Relaxed point defects in IrPSe (P213)

Each is one defect in a periodic cell, named by the atoms that it adds and removes. Nearby atoms may have rearranged, and its site needn't be the most stable one. Unless it was free, the lattice is the bulk crystal's, which may come from another functional.

Se in place of one Ir atom (Ir15P16Se17, charge +1), loosely relaxed in r2SCAN:
48
Lattice="5.8296 -5.8296 -5.8296 5.8296 5.8296 -5.8296 5.8296 -5.8296 5.8296" pbc="T T T"
P 12.368 -0.711 -9.245
P 9.403 -2.244 -8.087
Se 10.978 0.679 -8.086
Se 12.335 -2.248 -6.498
P 8.073 0.652 -6.499
Se 6.555 3.492 -6.544
Ir 8.846 -3.001 -5.922
Ir 14.648 -3.007 -5.92
Ir 8.831 2.795 -5.93
Ir 11.73 -5.736 -5.762
Ir 5.901 0.067 -5.746
Se 6.03 -5.618 -5.637
P 10.997 -3.591 -5.162
Se 9.417 -0.684 -5.169
P 12.312 -6.495 -3.599
Se 8.093 -3.581 -3.577
Se 13.897 -3.603 -3.593
P 6.503 -0.671 -3.591
P 12.305 -0.667 -3.594
Se 8.072 2.226 -3.601
Ir 5.751 -2.813 -2.994
Ir 11.587 -2.841 -3.012
Ir 5.751 2.994 -3.006
Ir 8.661 -0.089 -2.853
Ir 8.674 -5.917 -2.82
Ir 14.461 -5.921 -2.831
P 9.415 -8.08 -2.264
P 3.578 -2.253 -2.255
Se 5.169 0.681 -2.267
Se 10.987 -5.15 -2.249
P 9.426 -2.231 -2.243
Se 12.351 -8.06 -0.711
P 8.075 -5.154 -0.674
Se 6.502 -2.233 -0.68
P 2.433 0.706 -0.717
P 8.076 0.652 -0.669
Ir 8.811 -3.005 -0.095
Ir 5.918 -5.756 0.067
P 5.171 -3.596 0.647
P 10.947 -9.246 0.71
Se 9.396 -6.5 0.66
P 10.987 -3.596 0.651
Se 3.586 -0.701 0.659
Se 9.3 -0.71 0.706
Se 8.069 -3.597 2.226
Ir 5.753 -2.823 2.788
Ir 8.662 -5.918 2.98
Se 5.129 -5.111 3.465

Se in place of one Ir atom (Ir15P16Se17, charge -1), loosely relaxed in r2SCAN:
48
Lattice="5.8296 -5.8296 -5.8296 5.8296 5.8296 -5.8296 5.8296 -5.8296 5.8296" pbc="T T T"
P 12.39 -0.765 -9.213
P 9.403 -2.246 -8.099
Se 10.99 0.667 -8.078
Se 12.311 -2.248 -6.496
P 8.073 0.66 -6.513
Ir 8.868 -2.979 -5.943
Ir 14.629 -2.989 -5.938
Ir 8.817 2.799 -5.938
Ir 11.733 -5.75 -5.764
Ir 5.907 0.071 -5.757
Se 6.24 -5.402 -5.423
Se 9.411 -0.679 -5.172
P 10.986 -3.605 -5.149
P 12.324 -6.507 -3.607
Se 8.031 -3.644 -3.638
Se 13.876 -3.614 -3.605
P 6.51 -0.68 -3.6
P 12.294 -0.663 -3.576
Se 8.069 2.217 -3.602
Ir 5.735 -2.797 -2.979
Ir 11.576 -2.845 -3.008
Ir 5.734 2.966 -2.989
Ir 8.657 -0.092 -2.866
Ir 8.687 -5.947 -2.808
Ir 14.474 -5.929 -2.844
P 9.417 -8.092 -2.262
Se 10.989 -5.156 -2.259
P 3.563 -2.257 -2.263
P 9.404 -2.252 -2.266
Se 5.164 0.659 -2.267
Se 10.954 0.697 -2.314
P 2.445 0.742 -0.779
Se 12.342 -8.069 -0.696
P 8.063 -5.144 -0.69
Se 12.358 -2.287 -0.711
Se 6.502 -2.241 -0.68
P 8.088 0.642 -0.666
Ir 8.802 -3.005 -0.107
Ir 5.904 -5.755 0.079
Se 9.393 -6.496 0.635
P 10.994 -3.586 0.635
Se 3.582 -0.691 0.643
P 10.891 -9.232 0.745
P 5.162 -3.599 0.656
Se 9.346 -0.718 0.676
Se 8.062 -3.607 2.208
Ir 5.744 -2.836 2.794
Ir 8.683 -5.932 2.956

Se in place of one Ir atom (Ir15P16Se17, charge -3), loosely relaxed in r2SCAN:
48
Lattice="5.8296 -5.8296 -5.8296 5.8296 5.8296 -5.8296 5.8296 -5.8296 5.8296" pbc="T T T"
P 12.436 -0.821 -9.289
P 9.406 -2.236 -8.085
Se 12.308 -2.257 -6.493
P 8.077 0.68 -6.53
Se 6.536 3.618 -6.537
Ir 8.868 -2.983 -5.933
Ir 14.625 -3.001 -5.941
Ir 8.819 2.81 -5.941
Ir 11.729 -5.76 -5.769
Ir 5.917 0.105 -5.77
Se 6.098 -5.296 -5.362
Se 9.418 -0.675 -5.185
P 10.991 -3.609 -5.15
P 12.325 -6.512 -3.61
Se 8.023 -3.643 -3.635
Se 13.885 -3.626 -3.613
P 6.516 -0.672 -3.605
P 12.3 -0.667 -3.58
Se 8.067 2.21 -3.611
Ir 5.745 -2.766 -2.991
Ir 11.578 -2.849 -3
Ir 5.719 2.948 -2.964
Ir 14.484 -5.929 -2.859
Ir 2.874 -0.102 -2.867
Ir 8.664 -0.097 -2.869
Ir 8.697 -5.946 -2.788
Se 5.186 -5.183 -2.275
Se 11.004 -5.139 -2.256
P 9.407 -2.258 -2.263
P 3.574 -2.25 -2.259
Se 5.167 0.649 -2.273
Se 10.975 0.678 -2.295
P 9.424 -8.093 -2.248
P 2.405 0.737 -0.777
Se 12.377 -7.993 -0.737
P 8.059 -5.167 -0.684
Se 6.489 -2.257 -0.669
P 8.083 0.629 -0.67
Ir 8.791 -3.03 -0.102
Ir 5.914 -5.779 0.082
Se 9.409 -6.511 0.641
P 10.988 -3.579 0.649
Se 3.576 -0.684 0.637
P 5.157 -3.614 0.657
Se 9.325 -0.746 0.665
P 10.865 -9.263 0.779
Se 8.067 -3.612 2.218
Ir 5.742 -2.844 2.789

Se in place of one Ir atom (Ir15P16Se17, charge -2, atomic moments summing to 0.7 μB), loosely relaxed in r2SCAN:
48
Lattice="5.8296 -5.8296 -5.8296 5.8296 5.8296 -5.8296 5.8296 -5.8296 5.8296" pbc="T T T"
P 12.399 -0.778 -9.237
P 9.405 -2.239 -8.093
Se 12.312 -2.252 -6.49
P 8.075 0.669 -6.522
Ir 8.871 -2.981 -5.939
Ir 14.63 -2.998 -5.944
Ir 8.817 2.805 -5.939
Ir 11.731 -5.754 -5.768
Ir 5.912 0.088 -5.766
Se 6.174 -5.349 -5.396
Se 9.416 -0.677 -5.18
P 10.988 -3.606 -5.149
P 12.324 -6.51 -3.609
Se 8.029 -3.641 -3.636
Se 13.881 -3.622 -3.613
P 6.513 -0.676 -3.606
P 12.299 -0.663 -3.578
Se 8.069 2.214 -3.607
Ir 5.743 -2.779 -2.984
Ir 11.58 -2.844 -3.004
Ir 5.731 2.961 -2.977
Ir 14.477 -5.929 -2.852
Ir 8.659 -0.096 -2.869
Ir 8.689 -5.947 -2.8
P 9.421 -8.093 -2.258
Se 5.166 -5.166 -2.256
Se 10.995 -5.147 -2.259
P 3.569 -2.256 -2.263
P 9.406 -2.255 -2.265
Se 5.167 0.655 -2.273
Se 10.961 0.687 -2.303
P 2.429 0.741 -0.783
Se 12.357 -8.038 -0.709
P 8.06 -5.154 -0.687
Se 12.359 -2.258 -0.707
Se 6.495 -2.249 -0.673
P 8.086 0.634 -0.67
Ir 8.797 -3.016 -0.104
Ir 5.909 -5.766 0.081
Se 9.403 -6.506 0.635
P 10.99 -3.582 0.641
Se 3.577 -0.685 0.637
P 5.161 -3.606 0.66
Se 9.334 -0.732 0.67
P 10.875 -9.265 0.77
Se 8.066 -3.611 2.214
Ir 5.745 -2.841 2.794
Ir 8.696 -5.935 2.956

Se in place of one P atom (Ir16P15Se17, charge -1), loosely relaxed in r2SCAN:
48
Lattice="5.8296 -5.8296 -5.8296 5.8296 5.8296 -5.8296 5.8296 -5.8296 5.8296" pbc="T T T"
Ir 11.595 -2.814 -8.815
Ir 8.674 -0.057 -8.645
P 9.429 -2.217 -8.043
P 8.077 -5.143 -6.486
P 13.907 -5.13 -6.485
Se 6.511 -2.227 -6.485
Se 12.338 -2.224 -6.494
P 8.09 0.687 -6.483
Se 6.542 3.617 -6.499
Ir 8.828 -2.999 -5.9
Ir 5.914 -5.736 -5.744
Ir 11.741 -5.73 -5.737
Ir 5.919 0.094 -5.733
P 11.008 -3.586 -5.153
Se 9.423 -6.501 -5.146
Se 15.264 -6.512 -5.114
P 5.178 -3.591 -5.146
Se 9.423 -0.672 -5.129
P 5.172 2.242 -5.135
P 6.513 -6.488 -3.583
P 12.345 -6.488 -3.578
Se 8.039 -3.627 -3.619
Se 13.948 -3.577 -3.569
P 6.506 -0.649 -3.58
Se 8.072 2.283 -3.582
Ir 11.601 -8.643 -2.985
Ir 11.677 -2.851 -3.042
Ir 5.766 -2.821 -2.998
Ir 8.629 0.04 -2.851
Ir 8.679 -5.906 -2.819
Ir 2.847 -0.067 -2.822
P 9.433 -8.05 -2.227
Se 5.171 -5.133 -2.24
Se 11.006 -5.128 -2.239
P 3.615 -2.217 -2.22
Se 5.165 0.691 -2.233
Se 9.625 -2.02 -2.027
P 8.081 -5.151 -0.651
Se 6.53 -2.228 -0.659
Ir 8.838 -8.82 -0.068
Ir 3.008 -2.991 -0.058
Ir 8.802 -3.048 0.024
Ir 5.922 -5.737 0.088
Se 9.423 -6.506 0.68
P 5.176 -3.582 0.679
P 6.522 -6.492 2.241
Se 8.087 -3.583 2.29
Se 5.167 -5.114 3.6

Se in place of one P atom (Ir16P15Se17, charge -3), loosely relaxed in r2SCAN:
48
Lattice="5.8296 -5.8296 -5.8296 5.8296 5.8296 -5.8296 5.8296 -5.8296 5.8296" pbc="T T T"
Ir 11.575 -2.819 -8.831
P 9.41 -2.227 -8.07
Se 6.497 -2.241 -6.495
Se 12.337 -2.237 -6.512
P 8.072 0.682 -6.515
Ir 8.821 -2.991 -5.946
Ir 8.82 2.826 -5.91
Ir 5.899 -5.768 -5.773
Ir 11.733 -5.745 -5.767
Ir 5.906 0.08 -5.749
P 10.977 -3.611 -5.157
Se 9.414 -0.685 -5.154
P 5.164 2.227 -5.15
Se 7.959 -3.711 -3.715
P 6.503 -6.502 -3.603
P 12.336 -6.515 -3.605
Se 13.941 -3.619 -3.606
P 6.499 -0.682 -3.605
P 12.342 -0.698 -3.611
Se 8.055 2.279 -3.599
Ir 11.684 -2.866 -3.067
Ir 11.583 -8.659 -2.994
Ir 5.741 -2.824 -3.003
Ir 8.606 0.022 -2.886
Ir 8.686 -5.94 -2.825
Ir 14.492 -5.911 -2.836
P 9.424 -8.054 -2.251
Se 10.992 -5.136 -2.261
Se 5.154 0.675 -2.259
Se 5.156 -5.135 -2.241
P 3.599 -2.241 -2.245
Se 9.57 -2.086 -2.097
P 8.056 -5.137 -0.692
Se 6.529 -2.252 -0.676
Se 12.344 -2.237 -0.688
P 2.228 0.687 -0.7
P 8.068 0.682 -0.693
Ir 8.834 -8.835 -0.102
Ir 8.809 -3.058 0.027
Ir 5.916 -5.755 0.08
P 10.976 -9.459 0.678
Se 9.405 -6.523 0.662
P 5.159 -3.598 0.672
Se 3.576 -0.676 0.65
Se 9.426 -0.699 0.686
Se 8.062 -3.617 2.27
Ir 8.662 -5.933 2.992
Se 5.143 -5.132 3.589

Se in place of one P atom (Ir16P15Se17, charge -2, atomic moments summing to 0.8 μB), relaxed in r2SCAN:
48
Lattice="5.8296 -5.8296 -5.8296 5.8296 5.8296 -5.8296 5.8296 -5.8296 5.8296" pbc="T T T"
P 12.33 -0.676 -9.438
P 9.411 -2.234 -8.066
P 13.895 -5.146 -6.511
Se 12.328 -2.24 -6.514
P 8.077 0.674 -6.509
Ir 8.816 -3.001 -5.932
Ir 14.659 -3.004 -5.926
Ir 8.82 2.824 -5.912
Ir 5.894 -5.76 -5.773
Ir 11.729 -5.748 -5.763
Ir 5.906 0.078 -5.755
P 10.987 -3.608 -5.167
P 5.16 2.225 -5.155
Se 9.412 -0.686 -5.147
Se 7.984 -3.686 -3.686
P 12.333 -6.512 -3.603
Se 13.938 -3.606 -3.598
P 6.497 -0.674 -3.605
P 12.341 -0.687 -3.61
Se 8.057 2.274 -3.604
Ir 11.674 -2.865 -3.066
Ir 5.744 -2.833 -3.011
Ir 5.748 3.005 -3.007
Ir 8.61 0.023 -2.871
Ir 8.672 -5.934 -2.837
Ir 14.491 -5.909 -2.836
P 9.42 -8.061 -2.251
Se 5.155 -5.147 -2.256
Se 10.991 -5.141 -2.263
Se 5.155 0.674 -2.256
P 3.601 -2.239 -2.243
Se 9.579 -2.075 -2.081
Se 12.325 -8.074 -0.675
P 8.064 -5.155 -0.682
Se 6.523 -2.247 -0.681
Se 12.347 -2.232 -0.692
P 2.228 0.679 -0.688
Ir 8.798 -3.064 0.016
Ir 5.911 -5.754 0.07
P 10.986 -9.446 0.668
Se 9.408 -6.522 0.66
P 5.16 -3.598 0.661
Se 3.578 -0.683 0.654
Se 9.421 -0.703 0.688
Se 8.067 -3.61 2.27
Ir 5.753 -2.833 2.826
Ir 8.665 -5.922 2.991
Se 5.147 -5.135 3.58

Se in place of one P atom (Ir36P35Se37, charge +1), relaxed in r2SCAN:
108
Lattice="0 -5.8296 -11.6591 -11.6591 0 5.8296 -5.8296 11.6591 0" pbc="T T T"
Se -3.584 -3.586 -9.416
P -5.16 -0.668 -9.417
Se -3.587 2.244 -9.416
P -5.167 5.155 -9.411
Ir -5.91 -2.832 -8.828
Ir -5.911 2.996 -8.825
Ir -8.825 -0.08 -8.664
Ir -2.997 -0.081 -8.665
Ir -8.825 5.749 -8.665
Se -6.497 -5.159 -8.073
P -8.071 -2.243 -8.077
P -2.246 -2.244 -8.077
Se -6.499 0.671 -8.072
P -8.074 3.585 -8.076
Se -6.503 6.5 -8.067
P -9.41 -5.165 -6.503
Se -10.989 -2.24 -6.505
Se -5.155 -2.24 -6.512
P -9.419 0.676 -6.508
P -3.583 0.67 -6.501
Se -10.988 3.584 -6.5
Se -5.16 3.584 -6.501
P -9.413 6.497 -6.503
Ir -8.662 -2.997 -5.903
Ir -2.835 -2.997 -5.914
Ir -14.494 2.832 -5.912
Ir -8.663 2.832 -5.912
Ir -11.582 0.087 -5.751
Ir -5.746 0.083 -5.75
Ir -11.573 5.907 -5.751
Ir -11.575 -5.745 -5.744
Ir -5.752 5.907 -5.742
P -12.335 -3.58 -5.166
P -6.479 -3.592 -5.179
Se -13.907 -0.671 -5.161
Se -8.078 -0.658 -5.172
Se -2.246 -0.672 -5.159
P -12.333 2.246 -5.16
P -6.498 2.246 -5.161
Se -13.903 5.153 -5.158
Se -8.078 5.155 -5.159
P -6.508 8.069 -5.153
Se -9.477 -3.649 -3.646
P -5.139 -0.663 -3.597
P -11.008 -0.648 -3.593
Se -3.582 2.245 -3.586
Se -9.419 2.255 -3.585
P -10.986 5.151 -3.591
P -5.161 5.159 -3.582
Se -9.403 8.071 -3.59
Ir -11.733 -2.832 -2.999
Ir -5.849 -2.849 -3.021
Ir -11.744 2.994 -2.995
Ir -5.907 2.997 -2.998
Ir -5.914 8.826 -2.995
Ir -2.989 -0.077 -2.833
Ir -8.849 -0.018 -2.849
Ir -8.825 5.744 -2.835
Ir -14.656 5.754 -2.832
Se -8.084 -2.254 -2.256
Se -12.339 0.674 -2.237
Se -6.491 0.676 -2.247
P -13.906 3.582 -2.245
P -8.066 3.586 -2.24
Se -12.315 6.486 -2.244
Se -6.5 6.499 -2.24
P -8.071 9.42 -2.239
Se -11.003 -2.247 -0.657
P -9.424 0.691 -0.663
P -3.583 0.671 -0.668
Se -10.988 3.587 -0.669
Se -5.158 3.587 -0.672
P -9.41 6.497 -0.667
P -3.585 6.499 -0.67
Se -10.983 9.409 -0.665
Se -5.159 9.418 -0.671
P -15.251 6.48 -0.648
Ir -14.492 2.832 -0.081
Ir -8.66 2.839 -0.077
Ir -2.834 2.835 -0.081
Ir -8.66 8.662 -0.078
Ir -14.507 8.638 -0.018
Ir -11.58 0.083 0.085
Ir -5.749 0.08 0.08
Ir -11.576 5.909 0.085
Ir -5.748 5.912 0.083
Se -8.08 -0.666 0.676
P -12.329 2.247 0.672
P -6.497 2.246 0.67
Se -13.901 5.147 0.676
Se -8.073 5.159 0.673
P -12.323 8.064 0.691
P -6.498 8.075 0.671
Se -8.074 10.988 0.672
P -10.991 -0.667 2.247
Se -9.414 2.246 2.249
P -10.989 5.161 2.246
Se -9.412 8.072 2.247
P -10.988 10.991 2.243
Se -15.246 8.069 2.258
Ir -11.739 2.998 2.834
Ir -11.736 8.826 2.838
Ir -8.824 -0.079 2.996
Ir -14.653 5.746 2.994
Se -12.326 0.673 3.591
P -13.903 3.583 3.584
Se -12.329 6.499 3.587
P -13.898 9.419 3.587

P in place of one Se atom (Ir36P37Se35, charge -1), relaxed in r2SCAN:
108
Lattice="0 -5.8296 -11.6591 -11.6591 0 5.8296 -5.8296 11.6591 0" pbc="T T T"
Se -3.583 -3.582 -9.408
P -5.159 -0.669 -9.411
Se -3.579 2.246 -9.409
P -5.154 5.181 -9.418
Ir -5.915 -2.83 -8.825
Ir -5.905 3.002 -8.828
Ir -8.823 -0.082 -8.664
Ir -2.995 -0.085 -8.661
Ir -8.824 5.752 -8.661
Se -6.503 -5.156 -8.066
P -2.23 -2.251 -8.076
P -8.08 -2.246 -8.059
Se -6.499 0.671 -8.07
P -8.071 3.587 -8.077
Se -6.492 6.506 -8.078
P -9.417 -5.155 -6.479
Se -10.983 -2.252 -6.494
Se -5.171 -2.252 -6.492
P -9.408 0.663 -6.496
P -3.583 0.669 -6.5
Se -10.989 3.586 -6.5
Se -5.157 3.589 -6.504
P -9.416 6.501 -6.496
Ir -8.679 -3.018 -5.851
Ir -2.836 -2.997 -5.912
Ir -14.49 2.833 -5.907
Ir -8.661 2.832 -5.911
Ir -11.582 -5.753 -5.751
Ir -5.748 5.916 -5.751
Ir -11.573 0.078 -5.746
Ir -5.748 0.081 -5.743
Ir -11.582 5.912 -5.742
P -12.309 -3.589 -5.152
Se -13.901 -0.676 -5.155
Se -2.247 -0.675 -5.16
P -12.326 2.243 -5.156
P -6.499 2.245 -5.159
Se -13.913 5.165 -5.151
Se -8.076 5.157 -5.159
P -6.498 8.081 -5.166
P -6.524 -3.591 -5.134
Se -8.08 -0.685 -5.145
P -9.42 -3.592 -3.589
P -10.965 -0.693 -3.591
P -5.165 -0.674 -3.581
Se -9.413 2.244 -3.585
Se -3.584 2.244 -3.584
P -10.997 5.161 -3.58
P -5.159 5.163 -3.588
Se -9.414 8.073 -3.583
Ir -11.681 -2.849 -3.016
Ir -5.907 -2.837 -2.996
Ir -11.741 2.994 -2.995
Ir -5.909 2.997 -2.997
Ir -5.911 8.826 -2.997
Ir -8.825 -0.078 -2.836
Ir -2.997 -0.081 -2.834
Ir -8.827 5.748 -2.833
Ir -14.675 5.807 -2.848
P -8.137 -2.309 -2.307
P -13.905 3.597 -2.25
Se -12.32 0.658 -2.249
Se -6.502 0.666 -2.239
P -8.075 3.582 -2.247
Se -12.341 6.512 -2.244
Se -6.499 6.5 -2.242
P -8.075 9.413 -2.247
Se -10.976 -2.248 -0.683
P -9.41 0.665 -0.673
P -3.582 0.671 -0.667
Se -10.99 3.585 -0.672
Se -5.155 3.586 -0.671
P -15.25 6.524 -0.692
P -9.415 6.5 -0.67
P -3.58 6.498 -0.666
Se -10.994 9.417 -0.673
Se -5.158 9.413 -0.672
Ir -14.491 2.833 -0.082
Ir -8.663 2.832 -0.081
Ir -2.826 2.831 -0.075
Ir -14.496 8.662 -0.075
Ir -8.664 8.663 -0.08
Ir -11.575 0.08 0.081
Ir -5.747 0.084 0.085
Ir -11.579 5.914 0.083
Ir -5.747 5.911 0.084
Se -8.075 -0.674 0.67
P -12.33 2.244 0.669
P -6.498 2.248 0.673
Se -13.913 5.165 0.661
Se -8.077 5.157 0.672
P -12.334 8.079 0.668
P -6.498 8.077 0.672
Se -8.078 10.986 0.672
P -10.987 -0.668 2.244
Se -9.411 2.247 2.249
P -10.989 5.161 2.245
Se -15.244 8.075 2.248
Se -9.415 8.075 2.246
P -10.991 10.993 2.248
Ir -11.738 2.996 2.833
Ir -11.741 8.828 2.834
Ir -8.826 -0.077 3.001
Ir -14.654 5.748 2.996
Se -12.329 0.669 3.586
P -13.901 3.582 3.586
Se -12.329 6.499 3.589
P -13.905 9.416 3.587
